Relaxed surfaces of AlGa3O6 (Pna21)

Miller indices refer to the conventional cell with roughly a = 5.0 Å, b = 8.6 Å, c = 9.2 Å. A slab's termination, or an adsorbate's site, needn't be the most stable one. Unless it was free, the lattice is the bulk crystal's, which may come from another functional.

A (010) slab (8 Al, 24 Ga and 48 O atoms), relaxed in r2SCAN+rVV10:
80
Lattice="5.0045 0 0 0 9.1384 0 0 0 31.2063" pbc="T T F"
O 2.335 1.031 6.899
O 4.704 8.235 6.876
Al 1.038 0.034 7.448
Ga 3.299 1.831 8.151
Ga 3.753 7.618 8.226
O 3.021 3.71 8.339
O 0.093 1.363 8.387
O 1.924 7.856 8.42
Ga 1.478 4.67 8.639
O 4.951 5.752 8.591
O 2.644 1.239 9.858
Ga 3.994 4.666 9.919
O 4.371 8.113 9.912
Ga 0.906 1.775 9.998
O 0.68 3.617 10.015
O 2.322 5.694 9.999
Ga 1.044 7.199 10.048
Al 3.428 0.065 11.099
O 3.162 3.701 11.319
O 0.093 5.768 11.26
O 1.863 8.283 11.322
O 4.906 1.222 11.43
Al 1.578 4.585 11.598
Ga 4.037 2.701 12.62
Ga 4.054 6.369 12.64
Ga 0.967 0.083 12.687
O 2.705 1.152 12.747
O 4.248 8.215 12.651
O 0.773 3.445 12.761
O 2.326 5.813 12.763
Ga 3.467 0.085 14.205
O 0.204 1.148 14.157
O 3.282 3.443 14.21
O 4.819 5.819 14.227
Ga 1.538 2.687 14.331
Ga 1.544 6.367 14.335
O 1.736 8.211 14.257
Al 4.086 4.583 15.411
O 2.408 1.206 15.485
O 0.683 3.714 15.627
O 4.321 8.284 15.579
O 2.596 5.775 15.721
Al 0.918 0.014 15.795
Ga 3.461 1.798 16.872
O 3.268 3.642 16.949
Ga 3.466 7.257 16.875
O 0.185 1.25 16.979
Ga 1.537 4.655 17.001
O 4.8 5.717 17.05
O 1.722 8.012 16.997
O 2.679 1.243 18.443
O 4.232 8.014 18.445
Ga 4.037 4.652 18.519
O 2.3 5.721 18.46
Ga 0.95 1.8 18.567
O 0.756 3.646 18.555
Ga 0.968 7.27 18.587
Al 3.427 0.016 19.609
O 0.099 5.791 19.777
O 4.911 1.198 19.946
O 3.142 3.714 19.884
O 1.842 8.27 19.887
Al 1.576 4.634 20.107
O 2.682 1.125 21.207
Ga 3.96 2.629 21.158
Ga 4.098 6.344 21.209
O 4.325 8.186 21.191
Ga 1.01 0.096 21.288
O 0.634 3.544 21.294
O 2.36 5.808 21.348
Ga 3.526 0.101 22.567
O 0.054 1.182 22.616
O 3.08 3.287 22.786
O 4.912 5.933 22.82
O 1.984 8.279 22.867
Ga 1.251 3.049 22.981
Ga 1.705 6.4 23.055
Al 3.966 4.603 23.759
O 0.3 3.666 24.33
O 2.67 5.6 24.307

A (112) slab (16 Al, 48 Ga and 96 O atoms), relaxed in r2SCAN+rVV10 with the first 67 atoms held:
160
Lattice="9.8919 0 0 -4.8282 12.5718 0 0 0 27.3471" pbc="T T F"
O 5.225 5.829 11.29
O 4.667 12.117 11.289
O 0.343 5.955 11.443
O -0.343 12.276 11.406
Ga -1.9 8.184 11.491
Al 0.283 10.557 11.567
Ga 4.387 4.053 11.694
Al 5.581 10.415 11.718
Ga 2.741 0.351 11.821
O 1.336 8.733 11.836
O 6.238 8.674 11.769
O 8.474 2.179 11.989
O 3.557 2.221 12.076
Ga 2.087 6.407 12.065
O 2.021 11.19 12.269
O 2.773 4.702 12.374
O 7.704 4.708 12.368
Ga 5.273 7.287 12.44
O -2.873 11.303 12.436
Ga 2.973 9.454 12.63
Ga 9.447 0.775 12.679
Al 1.779 3.196 12.705
O 1.288 1.34 12.932
O 6.06 1.409 12.858
Al 7.078 3.054 12.855
Ga -0.634 5.511 13.013
O 3.54 7.571 12.989
O -1.232 7.501 13.063
O -0.344 10.164 13.246
O 4.587 10.17 13.239
O 5.339 3.791 13.448
O 0.341 3.964 13.551
Ga 0.401 8.498 13.643
Ga 1.9 12.45 13.629
Ga 4.427 2.045 13.82
O 6.246 6.678 13.881
O 1.272 6.767 13.918
Ga -1.897 10.854 14.011
O 8.482 0.184 14.101
O 3.492 0.255 14.157
O 2.693 2.865 14.428
O 2.135 9.152 14.427
O -2.874 9.312 14.544
O 7.703 2.991 14.581
Ga 5.46 5.22 14.628
Al -2.249 7.592 14.705
Ga 1.856 1.088 14.832
O 3.706 5.709 14.906
Al 3.05 7.45 14.856
O -1.196 5.769 14.974
Ga 5.273 9.958 14.959
O 1.114 11.786 15.127
Ga -0.445 3.442 15.203
O -3.804 11.828 15.214
O -0.511 8.226 15.407
O 0.241 1.737 15.512
O 5.172 1.743 15.506
Ga 2.741 4.323 15.578
O 4.487 8.339 15.574
Al 9.139 0.232 15.843
Ga 0.441 6.49 15.768
Ga 2.087 10.382 15.817
Al 4.546 0.09 15.993
O -1.3 11.017 15.996
O 1.008 4.607 16.127
O 3.82 10.947 16.069
Ga 6.726 2.546 16.151
O -0.479 3.09 6.712
O 0.403 9.76 7
O 6.523 0.032 7.508
Ga 0.627 1.942 7.498
O 1.338 0.246 7.72
O -1.535 6.045 7.74
Ga -0.334 8.365 7.736
Ga -1.444 4.16 7.801
O 2.296 2.502 8.145
O 6.953 2.85 8.11
O -2.11 8.716 8.115
Ga 0.775 11.188 8.072
O 2.923 8.794 8.364
Al 7.42 1.122 8.478
Ga 6.977 7.032 8.547
O -1.075 11.713 8.502
Al 2.969 0.825 8.672
O 0.839 4.96 8.709
O 3.947 11.391 8.837
O 9.23 1.546 9.029
Ga 5.379 3.368 8.974
O 5.961 5.251 8.965
O 5.281 7.664 8.994
Ga 4.447 9.47 9.046
O 0.364 7.597 9.207
Ga -2.012 10.284 9.194
O 4.521 1.708 9.275
Ga 2.036 3.843 9.39
Ga -4.407 12.32 9.361
O 3.787 4.398 9.69
Al -0.215 5.955 9.704
Al 4.395 6.217 9.672
O -1.356 4.305 9.784
Ga 1.909 8.475 9.824
O -3.76 10.446 9.763
O 1.279 10.507 9.877
O 2.005 0.513 10.154
O 7.026 0.637 10.16
O -2.003 6.746 10.293
O 2.888 6.886 10.409
Ga -0.573 2.767 10.483
Ga 2.919 11.462 10.456
Ga 6.996 5.054 10.68
O -1.112 9.637 10.709
Ga 5.436 1.19 10.888
O 1.167 3.133 10.924
O 5.973 3.253 10.933
O 3.863 9.697 10.908
O 6.126 4.615 16.172
O 2.059 7.216 16.394
O 6.959 7.221 16.443
O 2.841 0.826 16.619
O 7.692 0.956 16.623
Ga -2.108 5.536 16.745
Ga -0.591 9.475 16.732
O -1.418 3.708 16.914
Ga -2.99 11.784 17.034
O 3.646 3.74 17.153
Ga 5.318 7.801 17.233
O 1.124 9.892 17.24
O 6.051 9.982 17.357
O -0.475 6.121 17.571
O 0.118 0.004 17.676
O 5.248 0.041 17.705
Al 5.166 4.57 17.72
O 4.444 6.217 17.874
Ga 4.278 10.505 17.893
Ga 3.056 2.166 17.969
O 6.04 2.938 18.027
O 1.296 2.744 18.076
Al 0.567 4.485 18.071
O 3.897 8.713 18.143
Ga 7.003 0.325 18.228
Ga 2.752 7.147 18.17
O -1.135 8.78 18.302
Ga -0.121 1.711 18.559
O 6.799 5.227 18.677
Al -2.641 9.554 18.683
Ga 7.671 3.416 18.794
O 2.828 11.202 18.797
O -2.264 11.292 18.759
O 1.619 5.743 18.856
Al 1.418 10.036 19.026
O 8.049 1.513 19.23
Ga 0.203 7.053 19.204
Ga -0.698 12.247 19.249
O -0.529 3.741 19.338
O 6.31 8.182 19.262
O 1.56 8.289 19.316
O 3.526 1.359 19.493
Ga -2.574 6.746 19.564
O 0.357 11.002 19.977
O -1.063 6.76 20.445

A (001) slab (8 Al, 24 Ga and 48 O atoms), relaxed in r2SCAN+rVV10 with the first 40 atoms held:
80
Lattice="5.0045 0 0 0 8.5326 0 0 0 31.3192" pbc="T T F"
Ga 3.45 1.291 11.539
Ga 0.948 2.976 11.539
O 0.176 1.395 12.086
O 2.678 2.872 12.086
O 4.9 4.367 12.123
O 2.398 8.432 12.123
O 2.693 5.703 12.176
O 0.191 7.096 12.176
Ga 0.948 5.643 13.245
Ga 3.451 7.156 13.245
Al 0.907 0.205 13.317
Al 3.409 4.062 13.317
O 1.807 4.275 14.184
O 4.309 8.524 14.184
O 4.224 5.599 14.259
O 1.722 7.2 14.259
O 1.711 1.4 14.456
O 4.213 2.866 14.456
Ga 3.452 1.289 15.211
Ga 0.95 2.977 15.211
Ga 4.057 5.557 16.108
Ga 1.554 7.242 16.108
O 2.607 0.101 16.692
O 4.813 1.436 16.745
O 2.311 2.83 16.745
O 0.105 4.166 16.692
O 2.326 5.661 16.655
O 4.829 7.138 16.655
Ga 1.554 1.376 17.814
Ga 4.056 2.89 17.814
Al 1.595 4.471 17.886
Al 4.097 8.328 17.886
O 0.695 0.009 18.753
O 3.283 1.333 18.829
O 0.781 2.933 18.829
O 3.197 4.258 18.753
O 0.792 5.667 19.025
O 3.294 7.132 19.025
Ga 4.054 5.556 19.78
Ga 1.552 7.243 19.78
O 2.146 5.654 7.421
O 4.649 7.145 7.421
O 2.542 0.099 7.56
O 0.04 4.167 7.56
O 4.881 1.322 7.733
O 2.379 2.945 7.733
Ga 3.913 5.522 7.706
Ga 1.411 7.277 7.706
Ga 1.575 1.445 8.496
Ga 4.078 2.821 8.496
Al 1.543 4.333 8.638
Al 4.045 8.466 8.638
O 3.266 4.438 9.479
O 0.764 8.361 9.479
O 3.275 1.33 9.728
O 0.773 2.936 9.728
O 0.823 5.66 9.858
O 3.325 7.139 9.858
Ga 4.107 5.581 10.651
Ga 1.605 7.218 10.651
Ga 3.509 1.28 20.641
Ga 1.007 2.986 20.641
O 4.964 4.323 21.312
O 2.71 5.645 21.28
O 0.208 7.154 21.28
O 2.462 8.476 21.312
O 0.182 1.453 21.385
O 2.684 2.813 21.385
Al 0.909 0.016 22.415
Al 3.412 4.25 22.415
Ga 0.882 5.753 22.534
Ga 3.384 7.046 22.534
O 1.846 4.356 23.414
O 4.234 5.589 23.376
O 1.732 7.21 23.376
O 4.348 8.443 23.414
O 1.568 1.307 23.78
Ga 3.358 1.296 23.8
Ga 0.855 2.97 23.8
O 4.07 2.959 23.78

A (112) slab (24 Al, 72 Ga and 144 O atoms), relaxed in r2SCAN+rVV10 with the first 80 atoms held:
240
Lattice="9.8919 0 0 -4.8282 12.5718 0 0 0 33.6229" pbc="T T F"
Ga 4.427 2.045 13.82
O 6.246 6.678 13.881
O 1.272 6.767 13.918
Ga -1.897 10.854 14.011
O 8.482 0.184 14.101
O 3.492 0.255 14.157
O 2.693 2.865 14.428
O 2.135 9.152 14.427
O -2.874 9.312 14.544
O 7.703 2.991 14.581
Ga 5.46 5.22 14.628
Al -2.249 7.592 14.705
Ga 1.856 1.088 14.832
O 3.706 5.709 14.906
Al 3.05 7.45 14.856
O -1.196 5.769 14.974
Ga 5.273 9.958 14.959
O 1.114 11.786 15.127
Ga -0.445 3.442 15.203
O -3.804 11.828 15.214
O -0.511 8.226 15.407
O 0.241 1.737 15.512
O 5.172 1.743 15.506
Ga 2.741 4.323 15.578
O 4.487 8.339 15.574
Al 9.139 0.232 15.843
Ga 0.441 6.49 15.768
Ga 2.087 10.382 15.817
Al 4.546 0.09 15.993
O -1.3 11.017 15.996
O 1.008 4.607 16.127
O 3.82 10.947 16.069
Ga 6.726 2.546 16.151
O 6.128 4.537 16.201
O 2.055 7.206 16.377
O 7.016 7.2 16.384
O 2.808 0.827 16.586
O 7.701 0.999 16.689
Ga 7.761 5.533 16.781
Ga -0.632 9.486 16.766
O 3.714 3.714 17.019
Ga -2.933 11.652 16.957
O -1.26 3.803 17.056
Ga 5.463 7.889 17.149
O 1.122 9.791 17.239
O 6.024 9.862 17.295
O -0.396 6.188 17.565
O -4.667 12.472 17.566
O 5.171 0.026 17.719
O 4.486 6.347 17.682
Ga 2.928 2.255 17.766
Al 5.111 4.628 17.843
O 1.174 2.744 18.044
Al 0.518 4.486 17.993
Ga 4.387 10.696 17.97
O 6.164 2.804 18.112
Ga 2.741 6.993 18.097
Ga 6.915 0.478 18.34
O -1.418 8.822 18.265
O 3.557 8.864 18.352
O 6.849 5.261 18.545
O 2.773 11.344 18.65
O -2.188 11.35 18.644
Ga 0.209 1.358 18.716
O 1.956 5.374 18.712
Ga 7.801 3.525 18.906
Ga -0.445 7.418 18.955
Al 1.779 9.839 18.981
O 6.06 8.052 19.133
Al -2.814 9.697 19.131
O 1.288 7.982 19.207
O 3.596 1.572 19.339
O 8.368 1.642 19.265
Ga -0.634 12.154 19.289
O -0.477 4.241 19.515
O 4.484 4.235 19.521
O 5.339 10.434 19.724
O 0.341 10.607 19.827
Ga 5.229 2.569 19.918
Ga 6.728 6.521 19.904
O -0.513 3.108 6.72
O 0.371 9.754 6.998
O 6.505 0.043 7.506
Ga 0.598 1.964 7.5
O 1.312 0.268 7.711
O -1.571 6.053 7.717
Ga -0.363 8.348 7.725
Ga -1.484 4.175 7.807
Ga 0.748 11.197 8.044
O 2.27 2.518 8.147
O 6.916 2.872 8.116
O -2.139 8.713 8.088
O 2.908 8.808 8.353
Al 7.369 1.146 8.491
O -1.101 11.733 8.474
Ga 6.955 7.029 8.554
Al 2.946 0.844 8.675
O 0.816 4.972 8.714
O 3.922 11.397 8.832
O 9.192 1.549 9.032
Ga 5.358 3.386 9.015
O 5.948 5.281 9.005
O 5.268 7.683 9.01
Ga 4.433 9.472 9.04
Ga -2.044 10.296 9.134
O 0.347 7.593 9.198
O 4.492 1.719 9.278
Ga -4.43 12.329 9.335
Ga 2.028 3.869 9.381
O 3.773 4.424 9.716
Al -0.233 5.956 9.724
Al 4.412 6.235 9.725
O -3.781 10.455 9.735
O -1.38 4.32 9.795
Ga 1.9 8.452 9.802
O 1.266 10.518 9.848
O 1.975 0.511 10.153
O 6.968 0.651 10.173
O -1.998 6.754 10.292
O 2.883 6.893 10.413
Ga 2.888 11.481 10.431
Ga -0.595 2.778 10.475
O -1.12 9.653 10.636
Ga 6.97 5.074 10.724
Ga 5.357 1.199 10.918
O 1.154 3.131 10.905
O 5.945 3.289 10.925
O 3.858 9.707 10.912
O 4.665 12.104 11.278
O 5.233 5.879 11.369
O -0.413 12.254 11.422
O 0.347 5.948 11.452
Ga -1.886 8.225 11.455
Al 0.272 10.548 11.475
Ga 4.348 4.079 11.726
O 6.245 8.675 11.737
Al 5.542 10.415 11.692
Ga 2.67 0.311 11.837
O 1.333 8.711 11.805
O 8.492 2.181 11.999
O 3.597 2.221 12.057
Ga 2.083 6.428 12.066
O 1.994 11.196 12.241
O 2.75 4.705 12.388
O 7.688 4.704 12.397
Ga 5.268 7.365 12.504
O -2.909 11.273 12.457
Ga 2.958 9.475 12.621
Ga 9.448 0.736 12.656
Al 1.746 3.195 12.663
O 6.064 1.423 12.848
O 1.287 1.342 12.935
Al 7.112 3.042 12.88
Ga -0.636 5.517 13.013
O -1.243 7.503 13.042
O 3.524 7.571 13.007
O -0.37 10.148 13.188
O 4.587 10.158 13.266
O 5.351 3.793 13.433
O 0.332 3.963 13.548
Ga 0.398 8.502 13.615
Ga 1.9 12.438 13.609
Ga 4.439 8.697 20.099
O 1.18 0.759 20.159
O 6.108 0.837 20.216
Ga 2.945 4.94 20.304
O -1.393 6.792 20.367
O 3.49 6.893 20.479
O 6.963 3.219 20.693
O 1.971 3.395 20.845
O 2.708 9.507 20.753
O -2.191 9.586 20.802
Ga -4.506 11.893 20.85
Al 2.571 1.659 21.01
Al 7.833 1.485 21.137
Ga 1.879 7.752 21.15
Ga 0.219 3.97 21.213
O 3.641 12.298 21.26
O -1.208 12.426 21.256
O 5.927 5.863 21.384
Ga -0.466 10.067 21.457
O 1.003 5.936 21.565
O 4.321 2.272 21.673
O -0.555 2.339 21.79
O 0.26 8.388 21.834
O 5.182 8.409 21.788
Ga 6.932 4.471 22.028
Ga 2.733 10.885 22.011
Ga 5.26 0.522 22.128
Al -0.688 6.838 22.082
O -1.218 4.992 22.338
O 3.521 5.093 22.337
Al 4.548 6.75 22.279
Ga -3.121 9.203 22.414
O -3.811 11.276 22.41
O 0.982 11.191 22.509
O 1.899 1.299 22.732
O 6.867 1.288 22.696
O 2.851 7.476 22.944
O -2.161 7.568 22.867
Ga 4.27 3.531 23
Ga -2.141 12.161 23.006
O -1.495 10.315 23.144
Ga 1.866 5.833 23.346
Ga 0.247 1.856 23.495
O 5.987 3.972 23.477
O 1.011 4.026 23.631
O 3.637 10.351 23.552
O 4.323 0.169 23.865
O 0.139 6.597 23.991
O 5.259 6.679 23.987
Al 5.179 11.206 23.997
O 9.265 0.279 24.153
Ga -0.757 4.576 24.164
Ga 3.065 8.763 24.345
O 6.045 9.568 24.293
O 8.732 2.781 24.388
Al 0.581 11.117 24.423
Ga 7.585 1.213 24.464
Ga 7.023 6.956 24.469
O 1.302 9.353 24.468
O 3.728 2.83 24.573
Ga -0.113 8.286 24.836
O -3.106 11.86 24.941
Al 2.209 3.59 24.96
O 2.582 5.328 25.068
O 7.678 5.271 25.06
Ga -2.226 10.041 25.059
O 1.61 12.398 25.158
Al 6.281 4.101 25.269
Ga 5.011 1.155 25.474
O 1.258 2.233 25.543
Ga 4.159 6.273 25.547
O -1.832 8.144 25.49
O 6.403 2.36 25.579
O -0.568 10.425 25.62
Ga 2.25 0.788 25.848
O 3.561 7.948 25.846
O 5.219 5.029 26.25
O 3.761 0.842 26.728

A (010) slab (12 Al, 36 Ga and 72 O atoms), relaxed in r2SCAN+rVV10 with the first 46 atoms held:
120
Lattice="5.0045 0 0 0 9.1384 0 0 0 39.7389" pbc="T T F"
Al 4.097 4.591 15.399
O 2.398 1.215 15.503
O 0.695 3.723 15.612
O 4.309 8.293 15.595
O 2.607 5.785 15.704
Al 0.907 0.021 15.808
Ga 3.45 1.799 16.894
O 3.283 3.648 16.936
Ga 3.452 7.266 16.893
O 0.176 1.252 16.998
Ga 1.554 4.662 16.979
O 4.813 5.731 17.04
O 1.711 8.021 17.004
O 2.311 5.731 18.433
O 2.678 1.252 18.475
O 0.781 3.648 18.537
Ga 4.056 4.662 18.493
O 4.213 8.021 18.469
Ga 0.948 1.799 18.579
Ga 0.95 7.266 18.58
Al 3.409 0.021 19.665
O 0.105 5.785 19.769
O 3.197 3.723 19.861
O 1.807 8.293 19.878
O 4.9 1.215 19.97
Al 1.595 4.591 20.074
Ga 0.948 0.093 21.246
Ga 4.054 2.697 21.159
Ga 4.057 6.368 21.16
O 4.224 8.217 21.202
O 2.693 1.162 21.306
O 0.792 3.452 21.27
O 2.326 5.821 21.264
O 0.191 1.162 22.699
O 3.294 3.452 22.735
O 4.829 5.821 22.741
Ga 3.451 0.093 22.76
Ga 1.552 2.697 22.846
Ga 1.554 6.368 22.845
O 1.722 8.217 22.803
Al 4.097 4.591 23.931
O 2.398 1.215 24.035
O 0.695 3.723 24.144
O 4.309 8.293 24.127
O 2.607 5.785 24.236
Al 0.907 0.021 24.34
O 2.325 1.038 6.9
O 4.696 8.243 6.877
Al 1.03 0.041 7.449
Ga 3.291 1.837 8.152
Ga 3.746 7.625 8.226
O 3.016 3.715 8.334
O 0.084 1.368 8.39
O 1.917 7.866 8.421
Ga 1.474 4.677 8.634
O 4.946 5.756 8.584
O 2.636 1.245 9.861
Ga 3.991 4.672 9.912
O 4.364 8.118 9.914
Ga 0.898 1.781 10
O 0.676 3.624 10.01
O 2.319 5.702 9.993
Ga 1.04 7.206 10.049
Al 3.421 0.07 11.102
O 3.161 3.708 11.313
O 0.093 5.775 11.255
O 1.854 8.292 11.326
O 4.896 1.23 11.433
Al 1.577 4.592 11.592
Ga 4.037 2.71 12.615
Ga 4.054 6.379 12.633
Ga 0.959 0.09 12.694
O 4.24 8.225 12.656
O 2.693 1.163 12.76
O 0.774 3.449 12.754
O 2.327 5.822 12.753
Ga 3.459 0.094 14.217
O 0.197 1.152 14.165
O 3.287 3.451 14.202
O 4.825 5.828 14.216
Ga 1.546 2.687 14.321
Ga 1.548 6.377 14.325
O 1.729 8.221 14.263
Ga 3.457 1.808 25.414
Ga 3.459 7.256 25.417
O 0.179 1.259 25.523
O 3.275 3.652 25.476
Ga 1.545 4.664 25.522
O 1.718 8.02 25.537
O 4.808 5.722 25.574
O 2.678 1.253 26.986
Ga 4.045 4.659 27.045
O 2.311 5.733 26.979
O 4.23 8.018 26.985
Ga 0.95 1.809 27.106
O 0.765 3.656 27.083
Ga 0.968 7.28 27.124
Al 3.428 0.022 28.147
O 0.108 5.799 28.306
O 3.151 3.722 28.413
O 1.844 8.277 28.426
O 4.912 1.206 28.484
Al 1.584 4.64 28.637
O 2.685 1.132 29.746
Ga 3.964 2.637 29.69
Ga 4.107 6.35 29.739
O 4.328 8.193 29.729
Ga 1.014 0.103 29.827
O 0.641 3.549 29.825
O 2.368 5.814 29.878
Ga 3.531 0.108 31.105
O 0.059 1.187 31.155
O 3.087 3.297 31.317
O 4.921 5.937 31.349
O 1.989 8.284 31.405
Ga 1.258 3.056 31.513
Ga 1.714 6.406 31.587
Al 3.975 4.61 32.29
O 2.679 5.607 32.839
O 0.308 3.674 32.862
